Relaxed structures: R-3m Bi2Te3(0001) on Fd-3m Si(110)

5 cells of Bi2Te3(0001) on 4 of Si(110), with [10-10] along [1-10]; the film is strained by +0.9% and −1.1% in the plane and +0.1% along its normal. The learned potential PET-MAD placed the film on the substrate, for up to three pairs of terminations. DFT then relaxed up to 6 Å on each side of the interface, with the rest of the substrate held and the rest of the film rigid, and the same atoms of each slab alone.

The interface (30 Bi, 8 H, 96 Si and 45 Te atoms), relaxed in r2SCAN+rVV10:
179
Lattice="-7.6806 0 0 -3.8403 -10.862 0 0 0 67.2" pbc="T T F"
H -7.673 -8.639 6.927
H -3.832 -8.639 6.927
H -9.589 -6.282 6.926
H -5.749 -6.282 6.926
H -7.673 -3.208 6.927
H -3.832 -3.208 6.927
H -5.749 -0.851 6.926
H -1.909 -0.851 6.926
Si -9.593 -10.842 8.142
Si -5.753 -10.842 8.142
Si -7.672 -9.507 8.143
Si -3.832 -9.507 8.143
Si -5.753 -5.411 8.142
Si -1.913 -5.411 8.142
Si -7.672 -4.076 8.143
Si -3.832 -4.076 8.143
Si -7.675 -8.139 10.043
Si -3.834 -8.139 10.043
Si -9.594 -6.785 10.041
Si -5.754 -6.785 10.041
Si -7.675 -2.708 10.043
Si -3.835 -2.708 10.043
Si -5.754 -1.354 10.041
Si -1.913 -1.354 10.041
Si -9.598 -10.858 11.956
Si -5.758 -10.858 11.956
Si -7.677 -9.503 11.955
Si -3.836 -9.503 11.955
Si -9.598 -5.427 11.956
Si -5.758 -5.427 11.956
Si -7.677 -4.072 11.955
Si -3.836 -4.072 11.955
Si -7.681 -8.146 13.87
Si -3.84 -8.146 13.87
Si -9.601 -6.789 13.87
Si -5.76 -6.789 13.87
Si -7.681 -2.716 13.87
Si -3.84 -2.716 13.87
Si -5.76 -1.358 13.87
Si -1.92 -1.358 13.87
Si -7.681 -9.504 15.79
Si -3.84 -9.504 15.79
Si -5.76 -5.431 15.79
Si -1.92 -5.431 15.79
Si -7.681 -4.073 15.79
Si -3.84 -4.073 15.79
Si -5.76 0 15.79
Si -1.92 0 15.79
Si -7.681 -8.146 17.71
Si -3.84 -8.146 17.71
Si -9.601 -6.789 17.71
Si -5.76 -6.789 17.71
Si -7.681 -2.716 17.71
Si -3.84 -2.716 17.71
Si -5.76 -1.358 17.71
Si -1.92 -1.358 17.71
Si -7.681 -9.504 19.63
Si -3.84 -9.504 19.63
Si -5.76 -5.431 19.63
Si -1.92 -5.431 19.63
Si -7.681 -4.073 19.63
Si -3.84 -4.073 19.63
Si -5.76 0 19.63
Si -1.92 0 19.63
Si -7.681 -8.146 21.55
Si -3.84 -8.146 21.55
Si -9.601 -6.789 21.55
Si -5.76 -6.789 21.55
Si -7.681 -2.716 21.55
Si -3.84 -2.716 21.55
Si -5.76 -1.358 21.55
Si -1.92 -1.358 21.55
Si -7.681 -9.504 23.47
Si -3.84 -9.504 23.47
Si -5.76 -5.431 23.47
Si -1.92 -5.431 23.47
Si -7.681 -4.073 23.47
Si -3.84 -4.073 23.47
Si -5.76 0 23.47
Si -1.92 0 23.47
Si -7.666 -8.072 25.342
Si -3.831 -8.072 25.346
Si -5.766 -1.465 25.278
Si -5.751 -6.721 25.447
Si -3.837 -2.783 25.43
Si -1.911 -1.419 25.383
Si -9.587 -6.713 25.462
Si -7.678 -2.798 25.465
Si -9.589 -10.859 27.028
Si -7.685 -9.541 27.131
Si -5.732 -10.833 27.213
Si -3.818 -9.497 27.174
Si -3.861 -4.073 27.443
Si -5.746 -5.538 27.532
Si -1.908 -5.38 27.474
Si -7.633 -4.088 27.515
Si -5.707 -1.235 28.97
Si -7.9 -8.36 29.101
Si -3.74 -8.289 29.168
Si -1.877 -1.169 29.216
Si -9.624 -6.814 29.341
Si -7.621 -2.497 29.332
Si -3.768 -2.543 29.258
Si -5.847 -7.169 29.368
Te -9.718 -9.996 30.43
Te -6.077 -10.565 31.264
Te -3.338 -3.794 31.411
Te -6.493 -6.282 31.621
Te -6.987 -2.382 31.82
Bi -9.652 -6.722 32.153
Bi -4.531 -8.368 33.116
Bi -9.25 -9.612 33.347
Bi -1.738 -1.922 33.518
Bi -5.49 -4.217 33.825
Te -4.158 -6.448 35.428
Te -8.111 -4.239 35.375
Te -4.279 -2.012 35.491
Te -4.269 -10.829 35.581
Te -7.985 -8.531 35.738
Bi -6.748 -10.75 37.575
Bi -10.588 -8.578 37.575
Bi -6.748 -6.406 37.575
Bi -2.908 -4.233 37.575
Bi -6.748 -2.061 37.575
Te -9.296 -10.753 39.297
Te -5.456 -8.581 39.297
Te -9.296 -6.408 39.297
Te -5.456 -4.236 39.297
Te -1.616 -2.064 39.297
Te -4.215 -10.75 42.312
Te -8.055 -8.578 42.312
Te -4.215 -6.405 42.312
Te -8.055 -4.233 42.312
Te -4.215 -2.06 42.312
Bi -6.761 -10.748 44.032
Bi -10.601 -8.576 44.032
Bi -6.761 -6.403 44.032
Bi -2.92 -4.231 44.032
Bi -6.761 -2.059 44.032
Te -9.313 -10.751 46.073
Te -5.473 -8.579 46.073
Te -9.313 -6.406 46.073
Te -5.473 -4.234 46.073
Te -1.633 -2.062 46.073
Bi -4.188 -10.75 48.114
Bi -8.028 -8.578 48.114
Bi -4.188 -6.406 48.114
Bi -8.028 -4.233 48.114
Bi -4.188 -2.061 48.114
Te -6.736 -10.753 49.837
Te -10.577 -8.581 49.837
Te -6.736 -6.408 49.837
Te -2.896 -4.236 49.837
Te -6.736 -2.064 49.837
Te -9.335 -10.75 52.852
Te -5.495 -8.578 52.852
Te -9.335 -6.405 52.852
Te -5.495 -4.233 52.852
Te -1.654 -2.06 52.852
Bi -4.201 -10.748 54.572
Bi -8.041 -8.576 54.572
Bi -4.201 -6.403 54.572
Bi -8.041 -4.231 54.572
Bi -4.201 -2.059 54.572
Te -6.734 -10.749 56.609
Te -10.574 -8.577 56.609
Te -6.734 -6.404 56.609
Te -2.893 -4.232 56.609
Te -6.734 -2.059 56.609
Bi -9.27 -10.748 58.676
Bi -5.429 -8.575 58.676
Bi -9.27 -6.403 58.676
Bi -5.429 -4.23 58.676
Bi -1.589 -2.058 58.676
Te -4.133 -10.75 60.386
Te -7.973 -8.578 60.386
Te -4.133 -6.405 60.386
Te -7.973 -4.233 60.386
Te -4.133 -2.061 60.386

The strained slab of R-3m Bi2Te3(0001) alone (30 Bi and 45 Te atoms), relaxed in r2SCAN+rVV10:
75
Lattice="-7.6806 0 0 -3.8403 -10.862 0 0 0 43.2" pbc="T T F"
Te -10.159 -9.078 7.287
Te -6.319 -6.906 7.287
Te -2.478 -4.733 7.287
Te -6.319 -2.561 7.287
Te -2.478 -0.389 7.287
Bi -5.022 -9.079 8.996
Bi -8.862 -6.906 8.996
Bi -5.022 -4.734 8.996
Bi -1.181 -2.561 8.996
Bi -5.022 -0.389 8.996
Te -7.559 -9.079 11.064
Te -3.718 -6.907 11.064
Te -7.559 -4.734 11.064
Te -3.718 -2.562 11.064
Te -7.559 -0.39 11.064
Bi -10.096 -9.079 13.101
Bi -6.255 -6.907 13.101
Bi -2.415 -4.734 13.101
Bi -6.255 -2.562 13.101
Bi -2.415 -0.39 13.101
Te -4.963 -9.082 14.824
Te -8.804 -6.91 14.824
Te -4.963 -4.737 14.824
Te -1.123 -2.565 14.824
Te -4.964 -0.392 14.824
Te -7.562 -9.079 17.839
Te -3.722 -6.906 17.839
Te -7.562 -4.734 17.839
Te -3.722 -2.562 17.839
Te -7.562 -0.389 17.839
Bi -10.108 -9.077 19.559
Bi -6.268 -6.905 19.559
Bi -2.428 -4.732 19.559
Bi -6.268 -2.56 19.559
Bi -2.428 -0.387 19.559
Te -4.98 -9.08 21.599
Te -8.82 -6.908 21.599
Te -4.98 -4.735 21.599
Te -1.14 -2.563 21.599
Te -4.98 -0.39 21.599
Bi -7.535 -9.079 23.641
Bi -3.695 -6.907 23.641
Bi -7.535 -4.734 23.641
Bi -3.695 -2.562 23.641
Bi -7.535 -0.39 23.641
Te -10.084 -9.082 25.364
Te -6.244 -6.91 25.364
Te -2.403 -4.737 25.364
Te -6.244 -2.565 25.364
Te -2.403 -0.392 25.364
Te -5.002 -9.079 28.379
Te -8.842 -6.906 28.379
Te -5.002 -4.734 28.379
Te -1.162 -2.562 28.379
Te -5.002 -0.389 28.379
Bi -7.548 -9.077 30.099
Bi -3.708 -6.905 30.099
Bi -7.548 -4.732 30.099
Bi -3.708 -2.56 30.099
Bi -7.548 -0.387 30.099
Te -10.081 -9.078 32.136
Te -6.241 -6.905 32.136
Te -2.401 -4.733 32.136
Te -6.241 -2.561 32.136
Te -2.401 -0.388 32.136
Bi -4.937 -9.076 34.203
Bi -8.777 -6.904 34.203
Bi -4.937 -4.732 34.203
Bi -1.096 -2.559 34.203
Bi -4.937 -0.387 34.203
Te -7.48 -9.079 35.913
Te -3.64 -6.907 35.913
Te -7.48 -4.734 35.913
Te -3.64 -2.562 35.913
Te -7.48 -0.39 35.913
